Relaxed structures from a DFT study of the reaction SiH3* → SiH2* + H* (decomposition of an adsorbed fragment; the group's H moves to a surface Si atom that is three or more bonds from its site, and its Si atom bonds to a surface Si atom that is two bonds from its site) at the two atoms of one dimer (Ge-SiH3 and Ge-H) on otherwise clean Si(001)-2×1

They can include metastable forms and reference structures, such as a clean host or a free molecule. Learned potentials proposed many of the starting structures, and made any amorphous part.

A slab (Ge2H36Si111), relaxed in r2SCAN+rVV10 with the first 64 atoms held:
149
Lattice="15.3748 0 0 0 15.3748 0 0 0 25" pbc="T T F"
H 1.922 0.789 6
H 5.766 0.789 6
H 9.609 0.789 6
H 13.453 0.789 6
H 1.922 3.055 6
H 5.766 3.055 6
H 9.609 3.055 6
H 13.453 3.055 6
H 1.922 4.633 6
H 5.766 4.633 6
H 9.609 4.633 6
H 13.453 4.633 6
H 1.922 6.899 6
H 5.766 6.899 6
H 9.609 6.899 6
H 13.453 6.899 6
H 1.922 8.476 6
H 5.766 8.476 6
H 9.609 8.476 6
H 13.453 8.476 6
H 1.922 10.742 6
H 5.766 10.742 6
H 9.609 10.742 6
H 13.453 10.742 6
H 1.922 12.32 6
H 5.766 12.32 6
H 9.609 12.32 6
H 13.453 12.32 6
H 1.922 14.586 6
H 5.766 14.586 6
H 9.609 14.586 6
H 13.453 14.586 6
Si 1.922 1.922 6.968
Si 5.766 1.922 6.968
Si 9.609 1.922 6.968
Si 13.453 1.922 6.968
Si 1.922 5.766 6.968
Si 5.766 5.766 6.968
Si 9.609 5.766 6.968
Si 13.453 5.766 6.968
Si 1.922 9.609 6.968
Si 5.766 9.609 6.968
Si 9.609 9.609 6.968
Si 13.453 9.609 6.968
Si 1.922 13.453 6.968
Si 5.766 13.453 6.968
Si 9.609 13.453 6.968
Si 13.453 13.453 6.968
Si 0 1.922 8.327
Si 3.844 1.922 8.327
Si 7.687 1.922 8.327
Si 11.531 1.922 8.327
Si 0 5.766 8.327
Si 3.844 5.766 8.327
Si 7.687 5.766 8.327
Si 11.531 5.766 8.327
Si 0 9.609 8.327
Si 3.844 9.609 8.327
Si 7.687 9.609 8.327
Si 11.531 9.609 8.327
Si 0 13.453 8.327
Si 3.844 13.453 8.327
Si 7.687 13.453 8.327
Si 11.531 13.453 8.327
Si 15.342 -0.001 9.69
Si 3.875 3.845 9.696
Si 7.642 3.846 9.699
Si 15.317 3.844 9.677
Si 11.539 3.852 9.695
Si 3.89 7.681 9.664
Si 7.663 7.683 9.675
Si 11.591 7.673 9.677
Si 15.354 7.685 9.686
Si 3.872 11.54 9.679
Si 7.652 11.536 9.686
Si 11.583 11.543 9.66
Si 15.336 11.534 9.671
Si 3.899 15.372 9.683
Si 7.656 15.372 9.692
Si 11.544 15.368 9.713
Si 1.941 0 10.94
Si 1.895 3.842 10.938
Si 9.633 7.646 10.925
Si 1.949 7.686 10.939
Si 1.908 11.531 10.938
Si 9.637 11.563 10.915
Si 9.587 3.871 10.993
Si 9.582 15.355 11.014
Si 13.432 3.847 11.129
Si 5.767 7.671 11.102
Si 13.474 7.682 11.139
Si 13.456 11.537 11.113
Si 5.749 11.556 11.128
Si 5.778 15.368 11.148
Si 13.452 15.371 11.147
Si 5.758 3.844 11.166
Si 9.714 9.608 12.129
Si 1.915 1.922 12.267
Si 9.559 1.937 12.298
Si 1.911 5.764 12.264
Si 9.562 5.792 12.346
Si 1.946 9.609 12.265
Si 1.919 13.452 12.265
Si 9.547 13.408 12.351
Si 13.456 1.928 12.539
Si 5.746 9.604 12.458
Si 13.497 9.623 12.514
Si 13.462 13.44 12.545
Si 5.766 1.908 12.563
Si 5.757 5.787 12.562
Si 13.447 5.758 12.55
Si 5.775 13.454 12.582
Si 7.859 9.621 13.47
Si 11.46 9.63 13.704
Si 3.73 1.811 13.802
Si 7.784 1.868 13.83
Si 0.1 2.032 13.803
Si 11.424 1.963 13.782
Si 0.1 5.654 13.804
Si 11.412 5.758 13.798
Si 3.725 5.878 13.797
Si 3.768 9.502 13.796
Si 0.129 9.719 13.79
Si 0.11 13.334 13.804
Si 11.436 13.395 13.809
Si 3.732 13.566 13.799
Si 7.747 5.821 13.885
Si 7.767 13.441 13.921
Si 2.851 3.844 14.534
Si 0.993 7.685 14.528
Si 2.871 11.528 14.529
Si 0.978 15.372 14.533
Si 10.471 15.364 14.567
Si 10.728 11.472 14.926
Si 8.334 3.835 15.028
Si 10.733 3.852 14.971
Ge 10.844 7.74 15.017
Si 8.341 11.355 14.977
Ge 8.353 7.89 15.052
Si 8.266 15.37 15.224
Si 3.198 0 15.26
Si 0.627 3.843 15.263
Si 3.218 7.692 15.255
Si 0.648 11.521 15.262
H 7.847 3.814 16.438
H 11.422 7.789 16.439
H 6.09 9.675 16.457
Si 7.581 9.687 16.53
H 7.983 9.7 17.965

A slab (Ge2H36Si111), relaxed in r2SCAN+rVV10 with the first 64 atoms held:
149
Lattice="15.3748 0 0 0 15.3748 0 0 0 25" pbc="T T F"
H 1.922 0.789 6
H 5.766 0.789 6
H 9.609 0.789 6
H 13.453 0.789 6
H 1.922 3.055 6
H 5.766 3.055 6
H 9.609 3.055 6
H 13.453 3.055 6
H 1.922 4.633 6
H 5.766 4.633 6
H 9.609 4.633 6
H 13.453 4.633 6
H 1.922 6.899 6
H 5.766 6.899 6
H 9.609 6.899 6
H 13.453 6.899 6
H 1.922 8.476 6
H 5.766 8.476 6
H 9.609 8.476 6
H 13.453 8.476 6
H 1.922 10.742 6
H 5.766 10.742 6
H 9.609 10.742 6
H 13.453 10.742 6
H 1.922 12.32 6
H 5.766 12.32 6
H 9.609 12.32 6
H 13.453 12.32 6
H 1.922 14.586 6
H 5.766 14.586 6
H 9.609 14.586 6
H 13.453 14.586 6
Si 1.922 1.922 6.968
Si 5.766 1.922 6.968
Si 9.609 1.922 6.968
Si 13.453 1.922 6.968
Si 1.922 5.766 6.968
Si 5.766 5.766 6.968
Si 9.609 5.766 6.968
Si 13.453 5.766 6.968
Si 1.922 9.609 6.968
Si 5.766 9.609 6.968
Si 9.609 9.609 6.968
Si 13.453 9.609 6.968
Si 1.922 13.453 6.968
Si 5.766 13.453 6.968
Si 9.609 13.453 6.968
Si 13.453 13.453 6.968
Si 0 1.922 8.327
Si 3.844 1.922 8.327
Si 7.687 1.922 8.327
Si 11.531 1.922 8.327
Si 0 5.766 8.327
Si 3.844 5.766 8.327
Si 7.687 5.766 8.327
Si 11.531 5.766 8.327
Si 0 9.609 8.327
Si 3.844 9.609 8.327
Si 7.687 9.609 8.327
Si 11.531 9.609 8.327
Si 0 13.453 8.327
Si 3.844 13.453 8.327
Si 7.687 13.453 8.327
Si 11.531 13.453 8.327
Si 7.652 0 9.694
Si 3.871 3.844 9.691
Si 7.636 3.846 9.692
Si 11.544 3.849 9.691
Si 15.32 3.844 9.673
Si 3.888 7.683 9.662
Si 7.663 7.682 9.673
Si 11.598 7.671 9.675
Si 15.351 7.686 9.687
Si 3.873 11.539 9.682
Si 7.66 11.54 9.693
Si 11.589 11.544 9.663
Si 15.334 11.533 9.673
Si 3.893 15.369 9.682
Si 11.537 15.373 9.723
Si 15.335 15.37 9.69
Si 1.896 3.842 10.938
Si 1.948 7.69 10.938
Si 9.635 7.672 10.915
Si 1.906 11.53 10.941
Si 9.648 11.582 10.922
Si 1.936 15.369 10.937
Si 9.582 3.878 10.977
Si 9.567 15.356 11.031
Si 13.438 3.843 11.124
Si 5.766 7.685 11.095
Si 13.475 7.692 11.146
Si 13.462 11.531 11.121
Si 5.752 11.551 11.13
Si 5.773 15.347 11.145
Si 5.754 3.841 11.157
Si 13.45 15.349 11.155
Si 9.744 9.622 12.132
Si 1.913 1.918 12.259
Si 9.589 1.967 12.313
Si 1.915 5.765 12.26
Si 9.591 5.796 12.322
Si 1.946 9.608 12.272
Si 1.92 13.451 12.27
Si 9.575 13.427 12.385
Si 5.73 1.898 12.541
Si 13.475 1.916 12.524
Si 5.736 5.789 12.536
Si 13.46 5.757 12.537
Si 5.765 9.606 12.471
Si 13.467 9.624 12.536
Si 5.788 13.438 12.595
Si 13.439 13.423 12.568
Si 7.89 9.636 13.466
Si 11.435 9.721 13.744
Si 3.716 1.801 13.803
Si 7.72 1.775 13.84
Si 11.457 1.91 13.771
Si 0.108 2.02 13.798
Si 0.106 5.657 13.799
Si 11.431 5.759 13.784
Si 3.722 5.882 13.8
Si 7.726 5.884 13.839
Si 3.776 9.502 13.796
Si 0.116 9.719 13.789
Si 0.103 13.324 13.806
Si 3.736 13.559 13.799
Si 11.44 13.254 13.878
Si 7.784 13.371 13.93
Si 2.855 3.843 14.53
Si 0.991 7.691 14.527
Si 2.872 11.523 14.532
Si 0.978 15.357 14.534
Si 8.462 3.813 14.619
Si 10.561 15.275 14.555
Si 10.826 3.821 14.982
Ge 10.888 7.756 14.993
Si 8.491 11.323 14.994
Ge 8.399 7.908 15.053
Si 8.332 15.31 15.204
Si 0.632 3.84 15.252
Si 3.217 7.696 15.257
Si 10.912 11.428 15.3
Si 0.649 11.515 15.262
Si 3.199 15.364 15.265
H 6.077 9.67 16.35
H 11.182 3.832 16.428
H 11.439 7.759 16.427
Si 7.561 9.704 16.509
H 7.876 9.666 17.966

A slab (Ge2H36Si111), relaxed in r2SCAN+rVV10 with the first 64 atoms held:
149
Lattice="15.3748 0 0 0 15.3748 0 0 0 25" pbc="T T F"
H 1.922 0.789 6
H 5.766 0.789 6
H 9.609 0.789 6
H 13.453 0.789 6
H 1.922 3.055 6
H 5.766 3.055 6
H 9.609 3.055 6
H 13.453 3.055 6
H 1.922 4.633 6
H 5.766 4.633 6
H 9.609 4.633 6
H 13.453 4.633 6
H 1.922 6.899 6
H 5.766 6.899 6
H 9.609 6.899 6
H 13.453 6.899 6
H 1.922 8.476 6
H 5.766 8.476 6
H 9.609 8.476 6
H 13.453 8.476 6
H 1.922 10.742 6
H 5.766 10.742 6
H 9.609 10.742 6
H 13.453 10.742 6
H 1.922 12.32 6
H 5.766 12.32 6
H 9.609 12.32 6
H 13.453 12.32 6
H 1.922 14.586 6
H 5.766 14.586 6
H 9.609 14.586 6
H 13.453 14.586 6
Si 1.922 1.922 6.968
Si 5.766 1.922 6.968
Si 9.609 1.922 6.968
Si 13.453 1.922 6.968
Si 1.922 5.766 6.968
Si 5.766 5.766 6.968
Si 9.609 5.766 6.968
Si 13.453 5.766 6.968
Si 1.922 9.609 6.968
Si 5.766 9.609 6.968
Si 9.609 9.609 6.968
Si 13.453 9.609 6.968
Si 1.922 13.453 6.968
Si 5.766 13.453 6.968
Si 9.609 13.453 6.968
Si 13.453 13.453 6.968
Si 0 1.922 8.327
Si 3.844 1.922 8.327
Si 7.687 1.922 8.327
Si 11.531 1.922 8.327
Si 0 5.766 8.327
Si 3.844 5.766 8.327
Si 7.687 5.766 8.327
Si 11.531 5.766 8.327
Si 0 9.609 8.327
Si 3.844 9.609 8.327
Si 7.687 9.609 8.327
Si 11.531 9.609 8.327
Si 0 13.453 8.327
Si 3.844 13.453 8.327
Si 7.687 13.453 8.327
Si 11.531 13.453 8.327
Si 3.902 0.001 9.689
Si 7.67 0.003 9.696
Si 11.563 0.008 9.706
Si 15.347 0 9.692
Si 3.859 3.839 9.679
Si 7.648 3.839 9.678
Si 11.574 3.828 9.663
Si 15.336 3.84 9.685
Si 3.888 7.695 9.67
Si 7.665 7.692 9.669
Si 11.597 7.699 9.665
Si 15.35 7.69 9.676
Si 3.866 11.527 9.697
Si 7.638 11.529 9.691
Si 11.526 11.526 9.697
Si 15.32 11.531 9.688
Si 1.944 -0.001 10.948
Si 9.623 3.813 10.917
Si 1.936 7.687 10.936
Si 9.641 7.724 10.904
Si 9.611 0.026 11.006
Si 1.907 3.842 10.97
Si 1.897 11.534 10.966
Si 9.568 11.503 10.997
Si 5.745 3.816 11.104
Si 13.444 3.819 11.12
Si 5.774 7.71 11.104
Si 13.474 7.689 11.128
Si 5.756 11.533 11.15
Si 13.418 11.542 11.128
Si 5.793 0.001 11.153
Si 13.463 0.003 11.153
Si 9.723 5.772 12.119
Si 1.923 1.914 12.284
Si 1.934 5.787 12.28
Si 1.903 9.59 12.272
Si 9.55 9.566 12.332
Si 9.584 13.449 12.294
Si 1.917 13.459 12.286
Si 9.594 1.968 12.354
Si 5.777 5.76 12.433
Si 13.473 5.747 12.493
Si 13.433 9.619 12.52
Si 5.762 1.927 12.565
Si 13.431 1.923 12.566
Si 5.806 9.607 12.556
Si 5.763 13.454 12.565
Si 13.436 13.451 12.552
Si 7.874 5.763 13.466
Si 11.457 5.718 13.698
Si 3.8 5.785 13.748
Si 3.76 9.593 13.748
Si 3.739 1.796 13.81
Si 11.412 1.9 13.846
Si 0.097 2.014 13.795
Si 0.092 5.643 13.771
Si 11.419 9.569 13.786
Si 0.07 9.72 13.779
Si 7.78 13.349 13.833
Si 0.089 13.361 13.802
Si 11.41 13.548 13.813
Si 3.737 13.579 13.817
Si 7.75 2.04 13.893
Si 7.782 9.618 13.911
Si 0.985 0 14.535
Si 2.86 3.81 14.531
Si 2.823 11.574 14.527
Si 8.664 0.001 14.586
Si 0.757 7.681 14.612
Si 10.487 11.548 14.558
Si 10.828 3.875 14.961
Si 8.444 4.058 14.982
Ge 8.327 7.504 15.046
Ge 10.82 7.603 15.019
Si 3.105 7.686 14.96
Si 10.888 0.017 15.194
Si 0.64 3.838 15.227
Si 0.607 11.532 15.234
Si 3.206 0.002 15.284
Si 8.28 11.515 15.271
H 6.099 5.654 16.41
H 11.41 7.592 16.437
H 3.516 7.686 16.392
Si 7.589 5.684 16.521
H 7.946 5.676 17.969

A slab (Ge2H36Si111), relaxed in r2SCAN+rVV10 with the first 64 atoms held:
149
Lattice="15.3748 0 0 0 15.3748 0 0 0 25" pbc="T T F"
H 1.922 0.789 6
H 5.766 0.789 6
H 9.609 0.789 6
H 13.453 0.789 6
H 1.922 3.055 6
H 5.766 3.055 6
H 9.609 3.055 6
H 13.453 3.055 6
H 1.922 4.633 6
H 5.766 4.633 6
H 9.609 4.633 6
H 13.453 4.633 6
H 1.922 6.899 6
H 5.766 6.899 6
H 9.609 6.899 6
H 13.453 6.899 6
H 1.922 8.476 6
H 5.766 8.476 6
H 9.609 8.476 6
H 13.453 8.476 6
H 1.922 10.742 6
H 5.766 10.742 6
H 9.609 10.742 6
H 13.453 10.742 6
H 1.922 12.32 6
H 5.766 12.32 6
H 9.609 12.32 6
H 13.453 12.32 6
H 1.922 14.586 6
H 5.766 14.586 6
H 9.609 14.586 6
H 13.453 14.586 6
Si 1.922 1.922 6.968
Si 5.766 1.922 6.968
Si 9.609 1.922 6.968
Si 13.453 1.922 6.968
Si 1.922 5.766 6.968
Si 5.766 5.766 6.968
Si 9.609 5.766 6.968
Si 13.453 5.766 6.968
Si 1.922 9.609 6.968
Si 5.766 9.609 6.968
Si 9.609 9.609 6.968
Si 13.453 9.609 6.968
Si 1.922 13.453 6.968
Si 5.766 13.453 6.968
Si 9.609 13.453 6.968
Si 13.453 13.453 6.968
Si 0 1.922 8.327
Si 3.844 1.922 8.327
Si 7.687 1.922 8.327
Si 11.531 1.922 8.327
Si 0 5.766 8.327
Si 3.844 5.766 8.327
Si 7.687 5.766 8.327
Si 11.531 5.766 8.327
Si 0 9.609 8.327
Si 3.844 9.609 8.327
Si 7.687 9.609 8.327
Si 11.531 9.609 8.327
Si 0 13.453 8.327
Si 3.844 13.453 8.327
Si 7.687 13.453 8.327
Si 11.531 13.453 8.327
Si 3.905 0.001 9.686
Si 7.668 0.003 9.696
Si 11.565 0.008 9.703
Si 15.347 0.001 9.691
Si 3.858 3.835 9.676
Si 7.644 3.839 9.677
Si 11.577 3.829 9.666
Si 15.334 3.84 9.683
Si 3.887 7.696 9.671
Si 7.663 7.692 9.674
Si 11.6 7.699 9.667
Si 15.35 7.689 9.677
Si 3.866 11.53 9.694
Si 7.634 11.529 9.693
Si 11.53 11.525 9.701
Si 15.319 11.532 9.687
Si 1.948 -0.001 10.941
Si 9.618 3.814 10.912
Si 1.936 7.688 10.936
Si 9.642 7.722 10.906
Si 9.611 0.024 10.998
Si 1.909 3.847 10.96
Si 1.899 11.528 10.959
Si 9.567 11.504 10.995
Si 5.741 3.82 11.107
Si 13.448 3.829 11.127
Si 5.769 7.712 11.11
Si 13.475 7.691 11.132
Si 13.423 11.535 11.136
Si 5.791 0.001 11.154
Si 13.462 0.004 11.151
Si 5.751 11.532 11.153
Si 9.714 5.77 12.123
Si 1.918 1.916 12.274
Si 9.593 1.964 12.341
Si 1.913 5.78 12.271
Si 1.881 9.595 12.269
Si 9.547 9.567 12.335
Si 1.917 13.457 12.277
Si 9.589 13.45 12.293
Si 5.756 5.762 12.444
Si 13.498 5.754 12.51
Si 13.455 9.615 12.539
Si 5.755 1.929 12.567
Si 13.432 1.924 12.564
Si 5.783 9.608 12.567
Si 5.758 13.454 12.568
Si 13.438 13.453 12.553
Si 7.862 5.764 13.469
Si 11.462 5.74 13.694
Si 3.728 1.799 13.815
Si 11.403 1.873 13.839
Si 0.095 2.018 13.8
Si 0.123 5.702 13.787
Si 3.768 5.806 13.757
Si 3.729 9.575 13.756
Si 11.425 9.572 13.784
Si 0.099 9.67 13.799
Si 0.091 13.357 13.803
Si 7.781 13.355 13.832
Si 3.728 13.573 13.822
Si 11.412 13.554 13.819
Si 7.749 2.033 13.889
Si 7.773 9.624 13.909
Si 0.98 0 14.545
Si 2.824 3.816 14.524
Si 2.8 11.565 14.534
Si 8.688 0.002 14.581
Si 10.49 11.551 14.559
Si 10.804 3.872 14.913
Si 0.67 7.684 14.909
Si 8.421 4.057 14.985
Ge 8.322 7.51 15.044
Ge 10.813 7.614 15.022
Si 3.055 7.687 14.999
Si 10.906 0.012 15.232
Si 0.613 3.855 15.212
Si 0.588 11.521 15.221
Si 3.205 0.001 15.284
Si 8.284 11.52 15.264
H 6.099 5.661 16.427
H 11.408 7.6 16.437
H 3.621 7.689 16.378
Si 7.589 5.695 16.527
H 7.96 5.679 17.97

A slab (Ge2H36Si111), relaxed in r2SCAN+rVV10 with the first 64 atoms held:
149
Lattice="15.3748 0 0 0 15.3748 0 0 0 25" pbc="T T F"
H 1.922 0.789 6
H 5.766 0.789 6
H 9.609 0.789 6
H 13.453 0.789 6
H 1.922 3.055 6
H 5.766 3.055 6
H 9.609 3.055 6
H 13.453 3.055 6
H 1.922 4.633 6
H 5.766 4.633 6
H 9.609 4.633 6
H 13.453 4.633 6
H 1.922 6.899 6
H 5.766 6.899 6
H 9.609 6.899 6
H 13.453 6.899 6
H 1.922 8.476 6
H 5.766 8.476 6
H 9.609 8.476 6
H 13.453 8.476 6
H 1.922 10.742 6
H 5.766 10.742 6
H 9.609 10.742 6
H 13.453 10.742 6
H 1.922 12.32 6
H 5.766 12.32 6
H 9.609 12.32 6
H 13.453 12.32 6
H 1.922 14.586 6
H 5.766 14.586 6
H 9.609 14.586 6
H 13.453 14.586 6
Si 1.922 1.922 6.968
Si 5.766 1.922 6.968
Si 9.609 1.922 6.968
Si 13.453 1.922 6.968
Si 1.922 5.766 6.968
Si 5.766 5.766 6.968
Si 9.609 5.766 6.968
Si 13.453 5.766 6.968
Si 1.922 9.609 6.968
Si 5.766 9.609 6.968
Si 9.609 9.609 6.968
Si 13.453 9.609 6.968
Si 1.922 13.453 6.968
Si 5.766 13.453 6.968
Si 9.609 13.453 6.968
Si 13.453 13.453 6.968
Si 0 1.922 8.327
Si 3.844 1.922 8.327
Si 7.687 1.922 8.327
Si 11.531 1.922 8.327
Si 0 5.766 8.327
Si 3.844 5.766 8.327
Si 7.687 5.766 8.327
Si 11.531 5.766 8.327
Si 0 9.609 8.327
Si 3.844 9.609 8.327
Si 7.687 9.609 8.327
Si 11.531 9.609 8.327
Si 0 13.453 8.327
Si 3.844 13.453 8.327
Si 7.687 13.453 8.327
Si 11.531 13.453 8.327
Si 15.344 0.002 9.691
Si 3.867 3.847 9.697
Si 7.639 3.848 9.697
Si 11.536 3.85 9.701
Si 15.31 3.844 9.681
Si 3.892 7.68 9.667
Si 7.659 7.685 9.67
Si 11.592 7.674 9.675
Si 15.356 7.683 9.682
Si 3.86 11.538 9.673
Si 7.635 11.535 9.675
Si 11.575 11.546 9.662
Si 15.331 11.537 9.669
Si 3.904 15.373 9.682
Si 7.683 15.364 9.708
Si 11.564 15.365 9.715
Si 1.946 0.007 10.937
Si 1.888 3.844 10.942
Si 9.628 7.62 10.913
Si 1.949 7.683 10.938
Si 1.902 11.532 10.939
Si 9.613 11.551 10.901
Si 9.576 3.864 10.993
Si 9.623 15.351 11.039
Si 5.792 0.002 11.144
Si 13.429 3.846 11.141
Si 5.77 7.662 11.107
Si 13.479 7.667 11.133
Si 5.735 11.546 11.116
Si 13.451 11.551 11.113
Si 13.465 0.022 11.161
Si 5.752 3.854 11.158
Si 9.68 9.591 12.098
Si 1.917 1.923 12.273
Si 9.634 1.937 12.316
Si 1.912 5.766 12.272
Si 1.941 9.608 12.261
Si 1.918 13.457 12.257
Si 9.582 5.785 12.352
Si 9.574 13.369 12.375
Si 5.729 9.602 12.457
Si 13.52 9.622 12.48
Si 13.478 13.456 12.546
Si 5.763 1.921 12.553
Si 13.424 1.944 12.579
Si 5.773 5.781 12.578
Si 13.425 5.758 12.562
Si 5.74 13.451 12.556
Si 7.842 9.606 13.47
Si 11.475 9.587 13.637
Si 3.735 1.819 13.804
Si 0.095 2.039 13.806
Si 7.79 2.004 13.801
Si 11.401 2.044 13.849
Si 0.089 5.653 13.804
Si 11.4 5.672 13.818
Si 3.731 5.878 13.799
Si 3.756 9.498 13.799
Si 0.129 9.716 13.79
Si 0.122 13.349 13.805
Si 3.718 13.57 13.802
Si 7.775 5.788 13.895
Si 7.713 13.356 13.905
Si 11.485 13.562 13.866
Si 0.987 0.015 14.54
Si 2.855 3.849 14.541
Si 0.989 7.677 14.53
Si 2.861 11.527 14.526
Si 8.658 0 14.596
Si 10.668 11.534 14.566
Ge 10.865 7.714 14.99
Ge 8.376 7.875 15.033
Si 8.344 11.328 14.991
Si 10.888 0.082 15.095
Si 8.522 3.872 15.079
Si 3.212 0.008 15.268
Si 0.632 3.847 15.263
Si 10.933 3.877 15.282
Si 3.216 7.689 15.261
Si 0.639 11.526 15.258
H 7.845 3.8 16.408
H 11.431 7.851 16.413
H 6.172 9.696 16.542
Si 7.662 9.639 16.561
H 8.123 9.683 17.977

A slab (Ge2H36Si111), relaxed in r2SCAN+rVV10 with the first 64 atoms held:
149
Lattice="15.3748 0 0 0 15.3748 0 0 0 25" pbc="T T F"
H 1.922 0.789 6
H 5.766 0.789 6
H 9.609 0.789 6
H 13.453 0.789 6
H 1.922 3.055 6
H 5.766 3.055 6
H 9.609 3.055 6
H 13.453 3.055 6
H 1.922 4.633 6
H 5.766 4.633 6
H 9.609 4.633 6
H 13.453 4.633 6
H 1.922 6.899 6
H 5.766 6.899 6
H 9.609 6.899 6
H 13.453 6.899 6
H 1.922 8.476 6
H 5.766 8.476 6
H 9.609 8.476 6
H 13.453 8.476 6
H 1.922 10.742 6
H 5.766 10.742 6
H 9.609 10.742 6
H 13.453 10.742 6
H 1.922 12.32 6
H 5.766 12.32 6
H 9.609 12.32 6
H 13.453 12.32 6
H 1.922 14.586 6
H 5.766 14.586 6
H 9.609 14.586 6
H 13.453 14.586 6
Si 1.922 1.922 6.968
Si 5.766 1.922 6.968
Si 9.609 1.922 6.968
Si 13.453 1.922 6.968
Si 1.922 5.766 6.968
Si 5.766 5.766 6.968
Si 9.609 5.766 6.968
Si 13.453 5.766 6.968
Si 1.922 9.609 6.968
Si 5.766 9.609 6.968
Si 9.609 9.609 6.968
Si 13.453 9.609 6.968
Si 1.922 13.453 6.968
Si 5.766 13.453 6.968
Si 9.609 13.453 6.968
Si 13.453 13.453 6.968
Si 0 1.922 8.327
Si 3.844 1.922 8.327
Si 7.687 1.922 8.327
Si 11.531 1.922 8.327
Si 0 5.766 8.327
Si 3.844 5.766 8.327
Si 7.687 5.766 8.327
Si 11.531 5.766 8.327
Si 0 9.609 8.327
Si 3.844 9.609 8.327
Si 7.687 9.609 8.327
Si 11.531 9.609 8.327
Si 0 13.453 8.327
Si 3.844 13.453 8.327
Si 7.687 13.453 8.327
Si 11.531 13.453 8.327
Si 3.909 0.001 9.685
Si 15.35 0.002 9.688
Si 3.863 3.846 9.696
Si 7.629 3.847 9.698
Si 11.522 3.846 9.707
Si 15.304 3.844 9.682
Si 3.895 7.679 9.669
Si 7.659 7.683 9.673
Si 11.597 7.675 9.67
Si 15.36 7.684 9.68
Si 3.858 11.539 9.671
Si 7.631 11.536 9.673
Si 11.577 11.545 9.66
Si 15.33 11.538 9.669
Si 7.683 15.364 9.711
Si 11.57 15.366 9.71
Si 1.949 0.009 10.938
Si 1.884 3.845 10.94
Si 9.635 7.609 10.906
Si 1.952 7.684 10.939
Si 1.901 11.533 10.938
Si 9.613 11.543 10.893
Si 9.559 3.844 11.005
Si 9.632 15.345 11.033
Si 13.419 3.846 11.142
Si 5.772 7.66 11.114
Si 13.482 7.672 11.126
Si 5.731 11.551 11.113
Si 13.45 11.555 11.114
Si 5.794 0.014 11.152
Si 13.471 0.022 11.153
Si 5.743 3.855 11.161
Si 9.674 9.582 12.088
Si 1.912 1.925 12.274
Si 9.596 1.911 12.338
Si 1.912 5.766 12.271
Si 9.555 5.778 12.348
Si 1.94 9.61 12.261
Si 1.918 13.458 12.257
Si 9.576 13.356 12.366
Si 5.726 9.608 12.452
Si 13.519 9.624 12.478
Si 5.737 13.457 12.55
Si 13.473 13.464 12.545
Si 5.77 1.933 12.571
Si 13.424 1.94 12.576
Si 5.783 5.778 12.585
Si 13.431 5.766 12.556
Si 7.836 9.615 13.464
Si 11.468 9.608 13.627
Si 3.73 1.825 13.804
Si 0.09 2.041 13.809
Si 11.391 1.954 13.834
Si 0.09 5.659 13.803
Si 11.394 5.752 13.8
Si 3.733 5.877 13.798
Si 3.756 9.503 13.797
Si 0.127 9.721 13.79
Si 0.119 13.353 13.802
Si 3.719 13.573 13.802
Si 7.766 2.095 13.873
Si 7.78 5.716 13.909
Si 7.716 13.39 13.88
Si 11.482 13.611 13.868
Si 0.986 0.017 14.54
Si 2.847 3.854 14.543
Si 0.989 7.684 14.529
Si 2.86 11.531 14.526
Si 10.663 11.575 14.529
Si 8.635 0.06 14.582
Ge 10.816 7.758 14.994
Ge 8.328 7.864 15.02
Si 8.343 11.355 14.97
Si 10.72 3.87 15.054
Si 10.874 0.075 15.187
Si 3.209 0.012 15.266
Si 0.622 3.851 15.266
Si 8.294 3.889 15.345
Si 3.215 7.691 15.256
Si 0.636 11.531 15.257
H 11.396 3.877 16.387
H 11.415 7.867 16.404
H 6.183 9.74 16.547
Si 7.673 9.662 16.547
H 8.15 9.714 17.958
